Relaxed structures: Cmcm TiSi2(010) on Cmcm ZrSi(010)

9 cells of TiSi2(010) on 8 of ZrSi(010), with [001] along [101]; the film is strained by +0.6% and −0.6% in the plane and +0.1% along its normal. The learned potential PET-MAD placed the film on the substrate, for up to three pairs of terminations. DFT then relaxed up to 6 Å on each side of the interface, with the rest of the substrate held and the rest of the film rigid, and the same atoms of each slab alone.

The interface (120 Si, 36 Ti and 48 Zr atoms), relaxed in r2SCAN+rVV10:
204
Lattice="7.5011 7.5257 0 -7.5011 7.5257 0 0 0 40.32" pbc="T T F"
Si -2.815 3.761 6.858
Si 0.936 3.761 6.858
Si -6.565 7.524 6.858
Si -2.815 7.524 6.858
Si 0.936 7.524 6.858
Si 4.686 7.524 6.858
Si -2.815 11.286 6.858
Si 0.936 11.286 6.858
Zr -0.939 1.88 7.371
Zr -4.69 5.642 7.371
Zr -0.939 5.642 7.371
Zr 2.811 5.642 7.371
Zr -4.69 9.405 7.371
Zr -0.939 9.405 7.371
Zr 2.811 9.405 7.371
Zr -0.94 13.168 7.371
Zr -2.813 3.762 9.556
Zr 0.937 3.762 9.556
Zr -6.564 7.525 9.556
Zr -2.813 7.525 9.556
Zr 0.937 7.525 9.556
Zr 4.688 7.525 9.556
Zr -2.813 11.288 9.556
Zr 0.937 11.288 9.556
Si -0.938 1.882 10.157
Si -4.689 5.645 10.157
Si -0.938 5.645 10.157
Si 2.812 5.645 10.157
Si -4.689 9.408 10.157
Si -0.938 9.408 10.157
Si 2.812 9.408 10.157
Si -0.938 13.171 10.157
Si 0.938 1.881 11.718
Si -2.813 5.644 11.718
Si 0.938 5.644 11.718
Si 4.688 5.644 11.718
Si -2.813 9.407 11.718
Si 0.938 9.407 11.718
Si 4.688 9.407 11.718
Si 0.938 13.17 11.718
Zr -0.938 3.763 12.39
Zr 2.813 3.763 12.39
Zr -4.688 7.526 12.39
Zr -0.938 7.526 12.39
Zr 2.813 7.526 12.39
Zr 6.564 7.526 12.39
Zr -0.938 11.289 12.39
Zr 2.813 11.289 12.39
Zr 0.938 1.881 14.468
Zr -2.813 5.644 14.468
Zr 0.938 5.644 14.468
Zr 4.688 5.644 14.468
Zr -2.813 9.407 14.468
Zr 0.938 9.407 14.468
Zr 4.688 9.407 14.468
Zr 0.938 13.17 14.468
Si -0.938 3.763 15.14
Si 2.813 3.763 15.14
Si -4.688 7.526 15.14
Si -0.938 7.526 15.14
Si 2.813 7.526 15.14
Si 6.564 7.526 15.14
Si -0.938 11.289 15.14
Si 2.813 11.289 15.14
Si 0.939 3.744 16.649
Si -2.824 3.756 16.71
Si -2.822 7.533 16.712
Si 0.937 7.547 16.65
Si 4.699 7.534 16.712
Si -2.804 11.283 16.716
Si -6.563 7.504 16.777
Si 0.938 11.311 16.778
Zr -0.937 5.643 17.233
Zr 2.813 5.648 17.238
Zr -0.933 1.878 17.361
Zr -4.69 9.403 17.36
Zr -0.936 9.414 17.363
Zr 2.809 9.412 17.36
Zr -4.671 5.644 17.451
Zr -0.953 13.173 17.452
Zr 0.949 3.832 19.305
Zr 0.923 7.464 19.307
Zr -2.806 3.727 19.482
Zr -2.796 7.576 19.475
Zr 4.687 7.567 19.487
Zr -2.83 11.242 19.486
Zr -6.571 7.506 19.675
Zr 0.951 11.312 19.678
Si -0.975 5.641 19.801
Si 2.849 5.655 19.814
Si -0.832 1.936 20.13
Si -4.785 9.438 20.11
Si -0.839 9.382 20.117
Si 2.714 9.359 20.131
Si -4.577 5.655 20.454
Si -1.045 13.165 20.464
Si 0.958 5.652 21.604
Ti 0.982 2.955 22.051
Ti 3.62 5.623 22.12
Ti -1.697 5.683 22.118
Ti 0.927 8.349 22.052
Ti 6.042 8.037 22.166
Ti -4.116 8.061 22.172
Ti -1.479 10.774 22.177
Ti 3.364 10.79 22.162
Ti 0.952 13.178 22.268
Si -1.587 3.129 22.351
Si 3.494 8.177 22.361
Si -1.597 8.191 22.494
Si -3.996 10.642 22.506
Si -6.545 8.078 22.709
Si 0.95 10.752 22.711
Si -4.089 5.657 22.864
Si -1.5 13.174 22.877
Si -0.218 4.466 23.886
Si 2.124 6.835 23.882
Si 4.706 9.418 24.054
Si -5.273 9.42 24.186
Si -0.321 9.41 24.186
Si -2.764 6.951 24.278
Si -2.827 11.881 24.285
Si 2.188 11.907 24.379
Si -0.277 14.453 24.385
Ti -0.287 1.915 24.828
Ti -2.758 4.396 24.843
Ti 2.2 4.385 24.827
Ti -0.291 6.921 24.827
Ti 4.667 6.912 24.844
Ti -2.796 9.416 24.845
Ti 2.196 9.392 24.827
Ti -5.289 6.919 24.906
Ti -0.301 11.912 24.908
Si -1.538 3.148 26.809
Si 0.949 3.156 26.804
Si -4.032 5.649 26.849
Si -1.53 5.65 26.811
Si 0.955 5.653 26.798
Si 3.44 5.657 26.811
Si -6.549 8.177 26.846
Si -4.041 8.171 26.84
Si -1.535 8.156 26.827
Si 0.96 8.151 26.804
Si 3.447 8.159 26.809
Si 5.946 8.17 26.817
Si -4.056 10.676 26.828
Si -1.55 10.661 26.841
Si 0.958 10.655 26.846
Si 3.465 10.662 26.817
Si -1.559 13.184 26.85
Si 0.955 13.179 26.863
Ti -0.296 4.399 28.809
Ti -2.796 6.908 28.809
Ti 2.205 6.908 28.809
Ti -5.296 9.416 28.809
Ti -0.295 9.416 28.809
Ti 4.705 9.416 28.809
Ti -2.796 11.925 28.809
Ti 2.205 11.925 28.809
Ti -0.296 14.433 28.809
Si -0.294 1.891 29.424
Si -2.795 4.399 29.424
Si 2.206 4.399 29.424
Si -5.295 6.908 29.424
Si -0.294 6.908 29.424
Si 4.706 6.908 29.424
Si -2.795 9.416 29.424
Si 2.206 9.416 29.424
Si -0.294 11.925 29.424
Si 0.955 3.142 31.049
Si -1.546 5.65 31.049
Si 3.455 5.65 31.049
Si -4.046 8.159 31.049
Si 0.955 8.159 31.049
Si 5.955 8.159 31.049
Si -1.546 10.667 31.049
Si 3.455 10.667 31.049
Si 0.955 13.176 31.049
Ti -1.545 3.141 31.531
Ti -4.045 5.65 31.531
Ti 0.956 5.65 31.531
Ti -6.546 8.158 31.531
Ti -1.545 8.158 31.531
Ti 3.456 8.158 31.531
Ti -4.045 10.667 31.531
Ti 0.956 10.667 31.531
Ti -1.545 13.175 31.531
Si -0.293 4.394 33.546
Si -2.793 6.903 33.546
Si 2.208 6.903 33.546
Si -5.293 9.411 33.546
Si -0.293 9.411 33.546
Si 4.708 9.411 33.546
Si -2.793 11.92 33.546
Si 2.208 11.92 33.546
Si -0.293 14.428 33.546
Si -0.297 1.888 33.561
Si -2.798 4.397 33.561
Si 2.203 4.397 33.561
Si -5.298 6.905 33.561
Si -0.297 6.905 33.561
Si 4.704 6.905 33.561
Si -2.798 9.414 33.561
Si 2.203 9.414 33.561
Si -0.297 11.922 33.561

The strained slab of Cmcm TiSi2(010) alone (72 Si and 36 Ti atoms), relaxed in r2SCAN+rVV10:
108
Lattice="7.5011 7.5257 0 -7.5011 7.5257 0 0 0 25.6" pbc="T T F"
Si -1.544 3.147 6.73
Si -1.543 8.162 6.768
Si -1.543 13.181 6.784
Ti 0.924 3.127 7.084
Ti -1.544 5.652 7.058
Ti 3.483 5.676 7.089
Ti 0.929 8.144 7.088
Ti -4.016 8.184 7.086
Ti 5.959 8.168 7.06
Ti -1.545 10.67 7.064
Ti 3.487 10.693 7.084
Ti 0.931 13.162 7.088
Si 0.95 5.644 7.435
Si -4.038 5.666 7.429
Si -6.549 8.154 7.43
Si 3.463 8.176 7.431
Si -4.041 10.684 7.423
Si 0.951 10.662 7.428
Si -0.382 4.285 8.938
Si -2.712 7.021 8.942
Si -0.374 9.307 8.945
Si 4.795 9.535 8.937
Si -2.717 12.036 8.945
Si -0.372 14.327 8.946
Si 2.208 6.911 9.072
Si -5.293 9.42 9.068
Si 2.206 11.928 9.069
Ti -0.27 1.822 9.743
Ti 2.204 4.401 9.697
Ti -2.818 4.473 9.743
Ti -0.273 6.839 9.74
Ti -5.294 6.911 9.698
Ti 4.688 6.98 9.739
Ti 2.208 9.42 9.697
Ti -2.815 9.488 9.741
Ti -0.275 11.858 9.739
Si -1.544 3.148 11.697
Si 0.955 3.141 11.691
Si 0.953 5.644 11.709
Si -4.041 5.667 11.71
Si -1.544 5.656 11.704
Si 3.457 5.663 11.69
Si -6.548 8.153 11.71
Si -4.043 8.171 11.69
Si -1.544 8.164 11.696
Si 0.955 8.158 11.69
Si 3.46 8.176 11.708
Si 5.957 8.165 11.704
Si -4.042 10.684 11.709
Si -1.544 10.673 11.704
Si 0.953 10.662 11.708
Si 3.457 10.68 11.69
Si -1.544 13.182 11.696
Si 0.955 13.175 11.69
Ti -0.294 4.402 13.689
Ti -2.795 6.911 13.689
Ti 2.206 6.911 13.689
Ti -5.295 9.419 13.689
Ti -0.294 9.419 13.689
Ti 4.706 9.419 13.689
Ti -2.795 11.928 13.689
Ti 2.206 11.928 13.689
Ti -0.294 14.437 13.689
Si -0.293 1.894 14.303
Si -2.794 4.402 14.303
Si 2.207 4.402 14.303
Si -5.294 6.911 14.303
Si -0.293 6.911 14.303
Si 4.707 6.911 14.303
Si -2.794 9.419 14.303
Si 2.207 9.419 14.303
Si -0.293 11.928 14.303
Si 0.956 3.145 15.929
Si -1.544 5.653 15.929
Si 3.456 5.653 15.929
Si -4.045 8.162 15.929
Si 0.956 8.162 15.929
Si 5.957 8.162 15.929
Si -1.544 10.67 15.929
Si 3.456 10.67 15.929
Si 0.956 13.179 15.929
Ti -1.544 3.144 16.411
Ti -4.044 5.653 16.411
Ti 0.957 5.653 16.411
Ti -6.544 8.161 16.411
Ti -1.544 8.161 16.411
Ti 3.457 8.161 16.411
Ti -4.044 10.67 16.411
Ti 0.957 10.67 16.411
Ti -1.544 13.178 16.411
Si -0.296 1.891 18.441
Si -2.796 4.4 18.441
Si -0.291 4.397 18.426
Si 2.204 4.4 18.441
Si -5.297 6.908 18.441
Si -2.792 6.906 18.426
Si -0.296 6.908 18.441
Si 2.209 6.906 18.426
Si 4.705 6.908 18.441
Si -5.292 9.414 18.426
Si -2.796 9.417 18.441
Si -0.291 9.414 18.426
Si 2.204 9.417 18.441
Si 4.709 9.414 18.426
Si -2.792 11.923 18.426
Si -0.296 11.925 18.441
Si 2.209 11.923 18.426
Si -0.291 14.432 18.426

The interface (120 Si, 36 Ti and 48 Zr atoms), relaxed in r2SCAN+rVV10:
204
Lattice="7.5011 7.5257 0 -7.5011 7.5257 0 0 0 40.32" pbc="T T F"
Si -2.815 3.761 6.718
Si 0.936 3.761 6.718
Si -6.565 7.524 6.718
Si -2.815 7.524 6.718
Si 0.936 7.524 6.718
Si 4.686 7.524 6.718
Si -2.815 11.286 6.718
Si 0.936 11.286 6.718
Zr -0.939 1.88 7.23
Zr -4.69 5.642 7.23
Zr -0.939 5.642 7.23
Zr 2.811 5.642 7.23
Zr -4.69 9.405 7.23
Zr -0.939 9.405 7.23
Zr 2.811 9.405 7.23
Zr -0.94 13.168 7.23
Zr -2.813 3.762 9.416
Zr 0.937 3.762 9.416
Zr -6.564 7.525 9.416
Zr -2.813 7.525 9.416
Zr 0.937 7.525 9.416
Zr 4.688 7.525 9.416
Zr -2.813 11.288 9.416
Zr 0.937 11.288 9.416
Si -0.938 1.882 10.017
Si -4.689 5.645 10.017
Si -0.938 5.645 10.017
Si 2.812 5.645 10.017
Si -4.689 9.408 10.017
Si -0.938 9.408 10.017
Si 2.812 9.408 10.017
Si -0.938 13.171 10.017
Si 0.938 1.881 11.578
Si -2.813 5.644 11.578
Si 0.938 5.644 11.578
Si 4.688 5.644 11.578
Si -2.813 9.407 11.578
Si 0.938 9.407 11.578
Si 4.688 9.407 11.578
Si 0.938 13.17 11.578
Zr -0.938 3.763 12.25
Zr 2.813 3.763 12.25
Zr -4.688 7.526 12.25
Zr -0.938 7.526 12.25
Zr 2.813 7.526 12.25
Zr 6.564 7.526 12.25
Zr -0.938 11.289 12.25
Zr 2.813 11.289 12.25
Zr 0.938 1.881 14.328
Zr -2.813 5.644 14.328
Zr 0.938 5.644 14.328
Zr 4.688 5.644 14.328
Zr -2.813 9.407 14.328
Zr 0.938 9.407 14.328
Zr 4.688 9.407 14.328
Zr 0.938 13.17 14.328
Si -0.938 3.763 15
Si 2.813 3.763 15
Si -4.688 7.526 15
Si -0.938 7.526 15
Si 2.813 7.526 15
Si 6.564 7.526 15
Si -0.938 11.289 15
Si 2.813 11.289 15
Si 0.945 3.772 16.55
Si 4.682 7.518 16.549
Si -2.82 3.772 16.552
Si -6.556 7.517 16.553
Si -2.815 7.523 16.576
Si 0.941 7.523 16.575
Si -2.815 11.292 16.575
Si 0.94 11.292 16.576
Zr -0.937 1.882 17.147
Zr -0.937 5.645 17.203
Zr -4.685 9.407 17.206
Zr -0.937 9.407 17.205
Zr 2.811 9.408 17.205
Zr -0.938 13.171 17.203
Zr -4.688 5.645 17.255
Zr 2.814 5.645 17.253
Zr -2.779 3.734 19.3
Zr 0.906 3.729 19.296
Zr -6.597 7.565 19.304
Zr 4.722 7.559 19.292
Zr -2.779 7.568 19.368
Zr 0.909 7.57 19.364
Zr -2.779 11.25 19.362
Zr 0.908 11.247 19.369
Si -0.941 1.885 19.756
Si -0.933 5.551 19.885
Si -4.789 9.41 19.89
Si -0.937 9.409 19.858
Si 2.921 9.408 19.889
Si -0.937 13.267 19.885
Si -4.686 5.646 20.194
Si 2.816 5.647 20.187
Si -3.34 9.414 21.648
Si -0.926 6.994 21.651
Si 1.485 9.406 21.654
Si -0.934 11.826 21.652
Si -3.44 4.4 21.877
Si 1.58 4.401 21.867
Si -5.92 6.895 21.878
Si 4.062 6.892 21.866
Si -0.924 1.883 22.078
Ti -0.927 4.42 22.345
Ti 6.569 6.873 22.345
Ti 1.605 1.889 22.358
Ti 4.042 9.405 22.352
Ti 4.066 4.398 22.502
Ti -3.431 6.897 22.504
Ti 1.576 6.895 22.502
Ti -0.928 9.41 22.5
Ti 1.573 11.924 22.504
Si 0.34 0.613 24.355
Si 2.835 3.125 24.395
Si -2.196 3.156 24.353
Si 0.342 3.157 24.353
Si -4.679 5.647 24.424
Si 2.822 5.647 24.416
Si 5.334 5.635 24.392
Si -2.168 5.662 24.386
Si 0.31 5.659 24.392
Si 5.303 8.137 24.352
Si -4.663 8.169 24.387
Si -2.176 8.159 24.441
Si 0.319 8.159 24.435
Si 2.81 8.169 24.393
Si -2.175 10.66 24.435
Si 0.319 10.662 24.441
Si 2.807 10.651 24.385
Si 0.311 13.158 24.387
Ti -0.929 1.885 26.345
Ti -3.421 4.385 26.399
Ti 1.564 4.386 26.404
Ti -5.937 6.909 26.4
Ti -0.929 6.897 26.436
Ti 4.08 6.91 26.403
Ti -3.431 9.41 26.438
Ti 1.575 9.41 26.437
Ti -0.928 11.923 26.436
Si 1.572 1.885 26.999
Si -0.929 4.394 26.999
Si 4.072 4.394 26.999
Si -3.429 6.902 26.999
Si 1.572 6.902 26.999
Si 6.572 6.902 26.999
Si -0.929 9.411 26.999
Si 4.072 9.411 26.999
Si 1.572 11.919 26.999
Si 0.323 0.628 28.584
Si -2.177 3.137 28.584
Si 2.823 3.137 28.584
Si -4.678 5.646 28.584
Si 0.323 5.646 28.584
Si 5.324 5.646 28.584
Si -2.177 8.154 28.584
Si 2.823 8.154 28.584
Si 0.323 10.663 28.584
Ti 0.324 3.136 29.152
Ti -2.176 5.645 29.152
Ti 2.824 5.645 29.152
Ti -4.677 8.153 29.152
Ti 0.324 8.153 29.152
Ti 5.325 8.153 29.152
Ti -2.176 10.662 29.152
Ti 2.824 10.662 29.152
Ti 0.324 13.17 29.152
Si -0.926 1.885 31.151
Si 1.574 1.884 31.166
Si -3.426 4.394 31.151
Si -0.926 4.393 31.166
Si 1.575 4.394 31.151
Si 4.075 4.393 31.166
Si -5.926 6.903 31.151
Si -3.426 6.901 31.166
Si -0.926 6.903 31.151
Si 1.574 6.901 31.166
Si 4.075 6.903 31.151
Si 6.575 6.901 31.166
Si -3.426 9.411 31.151
Si -0.926 9.41 31.166
Si 1.575 9.411 31.151
Si 4.075 9.41 31.166
Si -0.926 11.92 31.151
Si 1.574 11.918 31.166
Ti 0.32 0.626 33.122
Ti -2.181 3.135 33.122
Ti 2.82 3.135 33.122
Ti -4.681 5.643 33.122
Ti 0.32 5.643 33.122
Ti 5.32 5.643 33.122
Ti -2.181 8.152 33.122
Ti 2.82 8.152 33.122
Ti 0.32 10.66 33.122
Si 0.32 3.134 33.715
Si -2.18 5.642 33.715
Si 2.821 5.642 33.715
Si -4.68 8.151 33.715
Si 0.32 8.151 33.715
Si 5.321 8.151 33.715
Si -2.18 10.66 33.715
Si 2.821 10.66 33.715
Si 0.32 13.168 33.715

The strained slab of Cmcm TiSi2(010) alone (72 Si and 36 Ti atoms), relaxed in r2SCAN+rVV10:
108
Lattice="7.5011 7.5257 0 -7.5011 7.5257 0 0 0 25.6" pbc="T T F"
Si -0.924 1.888 6.972
Si -3.425 4.397 6.972
Si 1.576 4.397 6.972
Si -5.925 6.905 6.972
Si -0.924 6.905 6.972
Si 4.077 6.905 6.972
Si -3.425 9.414 6.972
Si 1.576 9.414 6.972
Si -0.924 11.922 6.972
Ti 1.576 1.888 7.454
Ti -0.924 4.397 7.454
Ti 4.076 4.397 7.454
Ti -3.425 6.905 7.454
Ti 1.576 6.905 7.454
Ti 6.577 6.905 7.454
Ti -0.924 9.414 7.454
Ti 4.076 9.414 7.454
Ti 1.576 11.922 7.454
Si 0.326 0.634 9.422
Si -2.175 3.142 9.422
Si 0.326 3.142 9.415
Si 2.826 3.142 9.422
Si -4.675 5.651 9.422
Si -2.174 5.651 9.415
Si 0.326 5.651 9.422
Si 2.826 5.651 9.416
Si 5.327 5.651 9.422
Si -4.675 8.16 9.416
Si -2.174 8.16 9.422
Si 0.326 8.159 9.415
Si 2.826 8.159 9.422
Si 5.327 8.159 9.416
Si -2.174 10.668 9.416
Si 0.326 10.668 9.422
Si 2.826 10.668 9.415
Si 0.326 13.177 9.416
Ti -0.924 1.888 11.415
Ti -3.425 4.397 11.415
Ti 1.576 4.397 11.415
Ti -5.925 6.905 11.415
Ti -0.925 6.905 11.415
Ti 4.076 6.905 11.415
Ti -3.425 9.414 11.415
Ti 1.576 9.414 11.415
Ti -0.925 11.922 11.415
Si 1.575 1.889 12.013
Si -0.925 4.397 12.013
Si 4.076 4.397 12.013
Si -3.425 6.906 12.013
Si 1.575 6.906 12.013
Si 6.576 6.906 12.013
Si -0.925 9.414 12.013
Si 4.076 9.414 12.013
Si 1.575 11.923 12.013
Si 0.327 0.632 13.598
Si -2.174 3.141 13.598
Si 2.827 3.141 13.598
Si -4.674 5.649 13.598
Si 0.327 5.649 13.598
Si 5.328 5.649 13.598
Si -2.174 8.158 13.598
Si 2.827 8.158 13.598
Si 0.327 10.666 13.598
Ti 0.328 3.14 14.166
Ti -2.173 5.648 14.166
Ti 2.828 5.648 14.166
Ti -4.673 8.157 14.166
Ti 0.328 8.157 14.166
Ti 5.328 8.157 14.166
Ti -2.173 10.665 14.166
Ti 2.828 10.665 14.166
Ti 0.328 13.174 14.166
Si -0.922 1.889 16.165
Si 1.578 1.888 16.18
Si -3.422 4.398 16.165
Si -0.922 4.396 16.18
Si 1.579 4.398 16.165
Si 4.078 4.396 16.18
Si -5.923 6.906 16.165
Si -3.423 6.905 16.18
Si -0.922 6.906 16.165
Si 1.578 6.905 16.18
Si 4.079 6.906 16.165
Si 6.579 6.905 16.18
Si -3.422 9.415 16.165
Si -0.922 9.413 16.18
Si 1.579 9.415 16.165
Si 4.078 9.413 16.18
Si -0.922 11.923 16.165
Si 1.578 11.922 16.18
Ti 0.323 0.63 18.136
Ti -2.177 3.138 18.136
Ti 2.824 3.138 18.136
Ti -4.677 5.647 18.136
Ti 0.323 5.647 18.136
Ti 5.324 5.647 18.136
Ti -2.177 8.155 18.136
Ti 2.824 8.155 18.136
Ti 0.323 10.664 18.136
Si 0.324 3.138 18.729
Si -2.176 5.646 18.729
Si 2.825 5.646 18.729
Si -4.677 8.155 18.729
Si 0.324 8.155 18.729
Si 5.325 8.155 18.729
Si -2.176 10.663 18.729
Si 2.825 10.663 18.729
Si 0.324 13.172 18.729

The interface (120 Si, 36 Ti and 48 Zr atoms), relaxed in r2SCAN+rVV10:
204
Lattice="7.5011 7.5257 0 -7.5011 7.5257 0 0 0 40.32" pbc="T T F"
Si -2.815 3.761 6.932
Si 0.936 3.761 6.932
Si -6.565 7.524 6.932
Si -2.815 7.524 6.932
Si 0.936 7.524 6.932
Si 4.686 7.524 6.932
Si -2.815 11.286 6.932
Si 0.936 11.286 6.932
Zr -0.939 1.88 7.444
Zr -4.69 5.642 7.444
Zr -0.939 5.642 7.444
Zr 2.811 5.642 7.444
Zr -4.69 9.405 7.444
Zr -0.939 9.405 7.444
Zr 2.811 9.405 7.444
Zr -0.94 13.168 7.444
Zr -2.813 3.762 9.63
Zr 0.937 3.762 9.63
Zr -6.564 7.525 9.63
Zr -2.813 7.525 9.63
Zr 0.937 7.525 9.63
Zr 4.688 7.525 9.63
Zr -2.813 11.288 9.63
Zr 0.937 11.288 9.63
Si -0.938 1.882 10.231
Si -4.689 5.645 10.231
Si -0.938 5.645 10.231
Si 2.812 5.645 10.231
Si -4.689 9.408 10.231
Si -0.938 9.408 10.231
Si 2.812 9.408 10.231
Si -0.938 13.171 10.231
Si 0.938 1.881 11.792
Si -2.813 5.644 11.792
Si 0.938 5.644 11.792
Si 4.688 5.644 11.792
Si -2.813 9.407 11.792
Si 0.938 9.407 11.792
Si 4.688 9.407 11.792
Si 0.938 13.17 11.792
Zr -0.938 3.763 12.464
Zr 2.813 3.763 12.464
Zr -4.688 7.526 12.464
Zr -0.938 7.526 12.464
Zr 2.813 7.526 12.464
Zr 6.564 7.526 12.464
Zr -0.938 11.289 12.464
Zr 2.813 11.289 12.464
Zr 0.938 1.881 14.542
Zr -2.813 5.644 14.542
Zr 0.938 5.644 14.542
Zr 4.688 5.644 14.542
Zr -2.813 9.407 14.542
Zr 0.938 9.407 14.542
Zr 4.688 9.407 14.542
Zr 0.938 13.17 14.542
Si -0.938 3.763 15.214
Si 2.813 3.763 15.214
Si -4.688 7.526 15.214
Si -0.938 7.526 15.214
Si 2.813 7.526 15.214
Si 6.564 7.526 15.214
Si -0.938 11.289 15.214
Si 2.813 11.289 15.214
Si -6.565 7.516 16.746
Si -2.811 7.536 16.746
Si 0.936 7.535 16.747
Si 4.69 7.517 16.747
Si -2.809 3.763 16.772
Si 0.934 3.763 16.772
Si -2.811 11.288 16.83
Si 0.935 11.289 16.83
Zr -0.938 1.883 17.392
Zr -4.675 5.64 17.394
Zr -0.937 5.643 17.392
Zr 2.799 5.639 17.393
Zr -4.702 9.412 17.393
Zr 2.827 9.412 17.392
Zr -0.937 9.406 17.49
Zr -0.939 13.172 17.488
Zr -2.753 3.763 19.512
Zr 0.878 3.764 19.511
Zr -6.583 7.507 19.464
Zr -2.794 7.548 19.464
Zr 0.928 7.549 19.465
Zr 4.698 7.505 19.464
Zr -2.886 11.287 19.819
Zr 1.01 11.294 19.817
Si -0.938 1.869 20.075
Si -4.643 5.712 20.053
Si -0.938 5.659 20.073
Si 2.768 5.704 20.057
Si -4.734 9.343 20.053
Si 2.857 9.351 20.057
Si -0.937 9.39 20.289
Si -0.938 13.189 20.286
Si -4.688 7.529 21.774
Si 2.814 7.529 21.782
Si -2.187 2.559 22.137
Si 0.311 2.566 22.14
Si -2.183 4.969 22.14
Si 0.315 4.976 22.135
Si -7.17 7.521 22.172
Si -2.205 7.539 22.172
Si 0.327 7.533 22.181
Si 5.301 7.528 22.18
Si -4.704 4.976 22.275
Si 2.83 4.981 22.289
Si -4.67 10.082 22.274
Si -2.172 10.053 22.305
Si 0.3 10.057 22.291
Si 2.801 10.077 22.288
Si -2.172 12.529 22.29
Si 0.299 12.533 22.303
Ti -0.93 1.25 24.11
Ti -0.943 6.285 24.11
Ti -3.462 3.767 24.247
Ti 1.589 3.768 24.247
Ti -5.939 6.273 24.174
Ti 4.064 6.27 24.179
Ti -3.434 8.788 24.175
Ti 1.565 8.791 24.179
Ti -0.936 11.293 24.245
Si -0.936 3.768 24.76
Si -3.439 6.282 24.79
Si 1.558 6.282 24.783
Si -5.934 8.779 24.79
Si -0.933 8.783 24.832
Si 4.071 8.778 24.783
Si -3.427 11.295 24.826
Si 1.555 11.291 24.826
Si -0.939 13.804 24.832
Si -2.18 2.514 26.384
Si -4.688 5.031 26.401
Si 0.308 5.021 26.384
Si -7.181 7.538 26.401
Si -2.192 7.523 26.401
Si 2.814 7.53 26.382
Si -4.685 10.029 26.401
Si 0.317 10.037 26.423
Si -2.189 12.549 26.423
Ti 0.314 2.513 26.959
Ti -2.186 5.022 26.959
Ti 2.814 5.022 26.959
Ti -4.687 7.53 26.959
Ti 0.314 7.53 26.959
Ti 5.315 7.53 26.959
Ti -2.186 10.039 26.959
Ti 2.814 10.039 26.959
Ti 0.314 12.548 26.959
Si -0.936 1.26 28.942
Si -3.436 3.769 28.942
Si -0.937 3.768 28.944
Si 1.564 3.769 28.942
Si -5.937 6.277 28.942
Si -3.438 6.276 28.944
Si -0.936 6.277 28.942
Si 1.563 6.276 28.944
Si 4.065 6.277 28.942
Si -5.938 8.785 28.944
Si -3.436 8.786 28.942
Si -0.937 8.785 28.944
Si 1.564 8.786 28.942
Si 4.064 8.785 28.944
Si -3.438 11.293 28.944
Si -0.936 11.294 28.942
Si 1.563 11.293 28.944
Si -0.937 13.802 28.944
Ti -2.189 2.511 30.899
Ti -4.689 5.02 30.899
Ti 0.312 5.02 30.899
Ti -7.189 7.528 30.899
Ti -2.189 7.528 30.899
Ti 2.812 7.528 30.899
Ti -4.689 10.037 30.899
Ti 0.312 10.037 30.899
Ti -2.189 12.546 30.899
Si 0.312 2.513 31.572
Si -2.188 5.021 31.572
Si 2.812 5.021 31.572
Si -4.689 7.53 31.572
Si 0.312 7.53 31.572
Si 5.313 7.53 31.572
Si -2.188 10.039 31.572
Si 2.812 10.039 31.572
Si 0.312 12.547 31.572
Si -0.937 1.259 33.307
Si -3.438 3.767 33.307
Si 1.563 3.767 33.307
Si -5.938 6.276 33.307
Si -0.937 6.276 33.307
Si 4.063 6.276 33.307
Si -3.438 8.784 33.307
Si 1.563 8.784 33.307
Si -0.937 11.293 33.307
Ti -0.937 3.767 33.478
Ti -3.438 6.275 33.478
Ti 1.563 6.275 33.478
Ti -5.938 8.784 33.478
Ti -0.938 8.784 33.478
Ti 4.063 8.784 33.478
Ti -3.438 11.293 33.478
Ti 1.563 11.293 33.478
Ti -0.937 13.801 33.478
